Relaxed point defects in Y3Ga5O12 (Ia-3d)

Each is one defect in a periodic cell, named by the atoms that it adds and removes. Nearby atoms may have rearranged, and its site needn't be the most stable one. Unless it was free, the lattice is the bulk crystal's, which may come from another functional.

One interstitial Mg atom (Ga20MgO48Y12, charge +2), loosely relaxed in r2SCAN:
81
Lattice="6.1412 6.1412 -6.1412 6.1412 6.1412 6.1412 6.1412 -6.1412 -6.1412" pbc="T T T"
O 11.916 0.71 -10.419
Ga 11.159 -0.922 -9.898
O 13.512 2.359 -8.883
Mg 11.282 1.271 -8.558
O 9.415 1.301 -8.477
Ga 12.468 3.278 -7.666
O 8.48 3.482 -7.364
O 7.966 -0.36 -6.812
O 11.684 1.845 -6.659
O 6.846 -4.251 -6.487
O 13.01 4.388 -6.403
Ga 6.2 -6.048 -6.197
Ga 9.25 -1.518 -6.188
Y 9.157 1.547 -6.166
Y 15.277 4.621 -6.169
Ga 9.233 4.627 -6.139
O 6.839 1.827 -5.873
O 10.478 -0.287 -5.536
O 8 5.844 -5.456
O 14.131 6.539 -5.454
O 8.566 -2.702 -4.922
O 14.624 2.687 -4.945
O 9.914 3.39 -4.937
Y 6.195 -2.968 -4.672
Ga 6.256 2.905 -4.58
Y 12.269 3.076 -4.6
O 6.448 -0.666 -4.298
O 12.611 0.681 -4.293
O 11.965 5.467 -4.314
O 8.85 1.232 -3.776
O 15.57 4.83 -3.811
O 9.604 7.398 -3.751
O 4.919 2.432 -3.407
O 7.401 3.747 -3.411
O 13.449 8.587 -3.418
Y 4.588 0.014 -3.069
Ga 7.661 0.019 -3.077
Y 10.721 0.012 -3.082
Ga 15.265 3.011 -3.081
Ga 9.245 3.059 -3.072
Y 7.832 6.125 -3.094
Ga 10.81 6.155 -3.078
Y 13.883 6.167 -3.063
O 13.477 3.738 -2.756
O 4.964 -2.561 -2.732
O 11.048 2.355 -2.737
O 8.817 -1.24 -2.382
O 2.72 1.211 -2.383
O 9.606 4.909 -2.411
O 5.786 5.498 -2.05
O 6.467 0.699 -1.843
O 11.968 6.86 -1.846
Ga 12.261 3.083 -1.557
Y 12.289 9.228 -1.566
Y 6.176 3.034 -1.517
O 3.763 3.409 -1.275
O 8.559 2.734 -1.236
O 9.925 8.922 -1.217
O 4.331 -0.338 -0.699
O 10.463 0.308 -0.654
O 7.991 6.462 -0.722
O 11.581 4.313 -0.367
Ga 6.146 0.072 0.041
Y 3.102 1.561 -0.009
Ga 9.251 1.552 0.016
Y 9.235 4.605 -0.011
Ga 6.196 6.147 0.037
Ga 12.271 6.127 -0.044
Ga 9.224 7.675 -0.026
O 5.441 1.878 0.337
O 6.812 4.322 0.291
O 10.454 6.495 0.675
O 11.611 10.536 0.667
O 9.911 2.767 1.239
Ga 6.108 3.127 1.517
O 8.884 4.917 2.393
O 4.9 3.821 2.722
Ga 3.102 3.086 3.047
Ga 9.133 3.091 3.062
Ga 7.663 6.122 3.078
O 6.457 5.452 4.323

One interstitial Mg atom (Ga20MgO48Y12), loosely relaxed in r2SCAN:
81
Lattice="6.1412 6.1412 -6.1412 6.1412 6.1412 6.1412 6.1412 -6.1412 -6.1412" pbc="T T T"
O 11.849 0.691 -10.399
Ga 11.206 -1.048 -9.704
O 13.476 2.368 -8.892
Mg 11.251 1.312 -8.545
O 9.384 1.339 -8.423
Ga 12.467 3.303 -7.652
O 8.461 3.503 -7.342
O 7.953 -0.329 -6.773
O 11.666 1.934 -6.612
O 6.819 -4.276 -6.462
O 13.029 4.415 -6.393
Ga 9.25 -1.496 -6.176
Y 15.345 4.637 -6.168
Ga 6.13 0.047 -6.123
Y 9.101 1.584 -6.109
Ga 9.219 4.631 -6.105
O 6.783 1.904 -5.744
O 10.452 -0.266 -5.491
O 7.967 5.834 -5.451
O 14.121 6.557 -5.433
O 8.555 -2.712 -4.941
O 14.643 2.691 -4.941
O 9.951 3.407 -4.924
Y 6.165 -2.995 -4.668
Y 12.291 3.095 -4.6
Ga 6.091 3.166 -4.528
O 6.456 -0.688 -4.272
O 12.615 0.714 -4.324
O 11.962 5.496 -4.284
O 15.532 4.875 -3.836
O 9.56 7.37 -3.762
O 8.898 1.202 -3.749
O 4.861 2.174 -3.43
O 7.555 3.656 -3.389
O 13.454 8.589 -3.439
Y 4.589 -0.002 -3.053
Ga 7.666 0.03 -3.068
Y 10.733 -0.01 -3.088
Y 7.763 6.057 -3.089
Y 13.894 6.18 -3.052
Ga 9.296 3.038 -3.037
Ga 10.794 6.179 -3.045
O 4.948 -2.542 -2.715
O 11.086 2.364 -2.736
O 13.507 3.734 -2.735
O 8.814 -1.255 -2.392
O 9.626 4.921 -2.372
O 2.693 1.225 -2.341
O 6.49 0.694 -1.815
O 5.813 5.711 -1.822
O 11.967 6.876 -1.815
Y 6.171 3.057 -1.596
Ga 12.288 3.085 -1.538
Y 12.255 9.225 -1.54
O 3.776 3.447 -1.277
O 9.858 8.871 -1.264
O 8.565 2.741 -1.197
O 4.322 -0.339 -0.674
O 10.424 0.379 -0.702
O 8.021 6.464 -0.699
O 11.607 4.323 -0.354
Ga 12.268 0.045 -0.036
Y 3.073 1.558 -0.021
Y 9.222 4.61 -0.01
Ga 6.182 6.172 0.019
Ga 9.235 7.669 -0.015
Ga 6.148 0.09 0.057
Ga 9.239 1.57 0.056
O 11.54 10.472 0.178
O 5.417 1.887 0.317
O 6.811 4.315 0.29
O 10.443 6.458 0.673
O 9.909 2.786 1.272
Ga 6.105 3.122 1.503
O 8.868 4.936 2.398
O 4.881 3.796 2.708
Ga 3.073 3.063 3.039
Ga 9.183 9.155 3.043
Ga 9.106 3.116 3.087
Ga 7.659 6.166 3.061
O 6.456 5.508 4.269

One interstitial Mg atom (Ga20MgO48Y12, charge +1, atomic moments summing to 0.8 μB), loosely relaxed in r2SCAN:
81
Lattice="6.1412 6.1412 -6.1412 6.1412 6.1412 6.1412 6.1412 -6.1412 -6.1412" pbc="T T T"
O 11.874 0.674 -10.401
Ga 11.188 -0.994 -9.76
O 13.484 2.368 -8.886
Mg 11.264 1.312 -8.547
O 9.396 1.326 -8.445
Ga 12.465 3.302 -7.653
O 8.464 3.497 -7.347
O 7.959 -0.347 -6.794
O 11.666 1.911 -6.624
O 6.822 -4.267 -6.464
O 13.021 4.409 -6.391
Ga 9.251 -1.503 -6.178
Y 15.314 4.635 -6.162
Y 9.127 1.569 -6.136
Ga 9.22 4.633 -6.116
O 6.816 1.855 -5.801
O 10.459 -0.27 -5.501
O 7.98 5.844 -5.447
O 14.122 6.554 -5.436
O 8.558 -2.705 -4.931
O 14.633 2.693 -4.936
O 9.924 3.403 -4.923
Y 6.176 -2.975 -4.667
Ga 6.164 3.028 -4.565
Y 12.278 3.086 -4.597
O 6.45 -0.679 -4.278
O 12.611 0.7 -4.31
O 11.958 5.485 -4.292
O 8.868 1.226 -3.755
O 15.554 4.857 -3.824
O 9.577 7.39 -3.751
O 4.886 2.282 -3.423
O 7.458 3.709 -3.399
O 13.445 8.592 -3.419
Y 4.585 0.01 -3.059
Ga 7.66 0.03 -3.067
Y 10.724 0.008 -3.086
Ga 15.29 3.017 -3.086
Ga 9.263 3.056 -3.055
Y 7.79 6.108 -3.078
Ga 10.795 6.171 -3.056
Y 13.887 6.18 -3.051
O 4.952 -2.548 -2.72
O 11.064 2.365 -2.734
O 13.491 3.739 -2.739
O 8.811 -1.242 -2.385
O 2.705 1.223 -2.358
O 9.605 4.917 -2.39
O 5.808 5.656 -1.875
O 6.474 0.702 -1.823
O 11.961 6.87 -1.824
Y 6.165 3.049 -1.547
Ga 12.273 3.082 -1.543
Y 12.261 9.238 -1.538
O 3.772 3.432 -1.274
O 8.556 2.742 -1.217
O 9.884 8.903 -1.24
O 4.323 -0.337 -0.681
O 10.438 0.347 -0.676
O 8.014 6.471 -0.702
O 11.59 4.32 -0.359
Ga 12.297 0.059 -0.04
Y 3.08 1.561 -0.011
Ga 9.241 1.566 0.038
Y 9.224 4.613 -0.005
Ga 6.183 6.163 0.018
Ga 12.273 6.154 -0.01
Ga 9.232 7.678 -0.013
Ga 6.142 0.085 0.056
O 5.423 1.886 0.333
O 6.813 4.318 0.298
O 11.575 10.478 0.382
O 10.451 6.479 0.68
O 9.909 2.778 1.26
Ga 6.104 3.129 1.517
O 8.874 4.932 2.399
O 4.887 3.813 2.721
Ga 3.083 3.081 3.046
Ga 9.109 3.11 3.08
Ga 7.657 6.15 3.071
O 6.451 5.484 4.295
